Relaxed structures from a DFT study of PH adsorbed on Si-terminated Mo5Si3(110)

They can include metastable forms and reference structures, such as a clean host or a free molecule. Learned potentials proposed many of the starting structures, and made any amorphous part.

A slab (HMo30PSi24), relaxed in rev-vdW-DF2 with the first 21 atoms held:
56
Lattice="10.0396 0 0 -0.743 10.012 0 0 0 22.5" pbc="T T F"
Si 9.141 0.834 6
Si 7.344 2.503 6
Si 5.547 4.172 6
Si 3.75 5.84 6
Si 1.953 7.509 6
Si 0.156 9.178 6
Mo 6.842 0.161 7.01
Mo 1.4 1.508 7.01
Mo 3.248 3.498 7.01
Mo 7.846 4.845 7.01
Mo -0.346 6.835 7.01
Mo 4.251 8.183 7.01
Si 4.121 0.834 7.129
Si 0.527 4.172 7.129
Si 6.973 7.509 7.129
Mo 8.93 2.409 8.058
Mo 5.758 2.597 8.058
Mo 5.335 5.746 8.058
Mo 2.164 5.935 8.058
Mo 1.741 9.083 8.058
Mo 8.61 9.272 8.058
Mo 4.995 0.023 9.43
Si 0.789 0.836 9.384
Si 7.465 0.838 9.375
Mo 3.227 1.665 9.441
Si 3.873 4.158 9.384
Si 7.212 4.181 9.373
Mo 9.667 5.007 9.413
Mo 7.844 6.7 9.421
Si 0.269 7.516 9.373
Si 3.622 7.512 9.375
Mo 6.082 8.336 9.428
Mo 1.392 3.368 9.541
Mo 8.959 2.447 10.712
Mo 5.755 2.603 10.735
Mo 5.328 5.754 10.714
Mo 2.128 5.903 10.711
Mo 1.735 9.086 10.734
Mo 8.601 9.279 10.714
Mo 6.822 0.161 11.723
Mo 7.813 4.864 11.725
Mo -0.367 6.867 11.725
Mo 4.249 8.203 11.723
Si 4.116 0.839 11.804
Mo 1.364 1.426 11.837
Mo 3.327 3.54 11.838
Si 6.966 7.515 11.829
Si 0.374 4.314 11.936
Si 9.089 0.824 12.74
Si 7.368 2.505 12.738
Si 3.757 5.893 12.739
Si 1.952 7.484 12.738
Si 5.592 4.192 12.813
Si 0.138 9.131 12.814
P 1.615 3.162 13.469
H 1.321 3.428 14.84

A slab (HMo30PSi24), relaxed in rev-vdW-DF2 with the first 21 atoms held:
56
Lattice="10.0396 0 0 -0.743 10.012 0 0 0 22.5" pbc="T T F"
Si 9.141 0.834 6
Si 7.344 2.503 6
Si 5.547 4.172 6
Si 3.75 5.84 6
Si 1.953 7.509 6
Si 0.156 9.178 6
Mo 6.842 0.161 7.01
Mo 1.4 1.508 7.01
Mo 3.248 3.498 7.01
Mo 7.846 4.845 7.01
Mo -0.346 6.835 7.01
Mo 4.251 8.183 7.01
Si 4.121 0.834 7.129
Si 0.527 4.172 7.129
Si 6.973 7.509 7.129
Mo 8.93 2.409 8.058
Mo 5.758 2.597 8.058
Mo 5.335 5.746 8.058
Mo 2.164 5.935 8.058
Mo 1.741 9.083 8.058
Mo 8.61 9.272 8.058
Mo 5.015 0.007 9.445
Si 0.78 0.83 9.374
Si 7.46 0.83 9.385
Mo 3.248 1.649 9.431
Mo 1.417 3.346 9.428
Si 3.881 4.168 9.376
Si 7.227 4.165 9.374
Mo -0.345 4.985 9.422
Mo 7.87 6.676 9.415
Si 0.284 7.505 9.373
Si 3.626 7.521 9.378
Mo 6.104 8.315 9.526
Mo 8.941 2.414 10.712
Mo 5.769 2.582 10.739
Mo 5.369 5.779 10.716
Mo 2.169 5.925 10.707
Mo 1.745 9.082 10.735
Mo 8.586 9.249 10.723
Mo 1.432 1.517 11.72
Mo 3.253 3.481 11.723
Mo 7.866 4.832 11.72
Mo -0.319 6.824 11.724
Mo 6.869 0.204 11.837
Si 4.123 0.834 11.818
Si 0.534 4.174 11.832
Mo 4.207 8.169 11.813
Si 7.099 7.423 11.929
Si 9.205 0.881 12.732
Si 5.549 4.196 12.743
Si 3.732 5.797 12.734
Si 0.138 9.178 12.749
Si 7.366 2.543 12.803
Si 1.927 7.489 12.796
P 5.801 8.296 13.643
H 6.384 9.719 13.682

A slab (HMo30PSi24), relaxed in rev-vdW-DF2 with the first 21 atoms held:
56
Lattice="10.0396 0 0 -0.743 10.012 0 0 0 22.5" pbc="T T F"
Si 9.141 0.834 6
Si 7.344 2.503 6
Si 5.547 4.172 6
Si 3.75 5.84 6
Si 1.953 7.509 6
Si 0.156 9.178 6
Mo 6.842 0.161 7.01
Mo 1.4 1.508 7.01
Mo 3.248 3.498 7.01
Mo 7.846 4.845 7.01
Mo -0.346 6.835 7.01
Mo 4.251 8.183 7.01
Si 4.121 0.834 7.129
Si 0.527 4.172 7.129
Si 6.973 7.509 7.129
Mo 8.93 2.409 8.058
Mo 5.758 2.597 8.058
Mo 5.335 5.746 8.058
Mo 2.164 5.935 8.058
Mo 1.741 9.083 8.058
Mo 8.61 9.272 8.058
Mo 5.01 0.011 9.421
Si 0.779 0.819 9.387
Si 7.469 0.837 9.384
Mo 3.234 1.646 9.411
Mo 1.397 3.343 9.429
Si 3.866 4.188 9.394
Si 7.204 4.175 9.387
Mo -0.364 4.978 9.429
Mo 7.848 6.685 9.411
Si 0.296 7.502 9.394
Si 3.625 7.508 9.412
Mo 6.086 8.334 9.422
Mo 8.933 2.412 10.747
Mo 5.745 2.567 10.732
Mo 8.581 9.257 10.731
Mo 5.333 5.776 10.78
Mo 2.146 5.915 10.765
Mo 1.771 9.083 10.781
Mo 1.397 1.511 11.74
Mo 3.207 3.408 11.726
Mo 7.849 4.843 11.74
Mo -0.433 6.788 11.727
Mo 6.807 0.123 11.798
Si 4.076 0.848 11.785
Si 0.52 4.164 11.839
Si 6.99 7.465 11.786
Mo 4.314 8.251 11.887
Si 5.523 4.129 12.749
Si 0.114 9.15 12.748
Si 9.134 0.82 12.771
Si 7.33 2.495 12.771
Si 3.701 5.714 12.779
Si 1.829 7.451 12.779
H 5.225 9.231 13.188
P 3.518 7.392 14.235
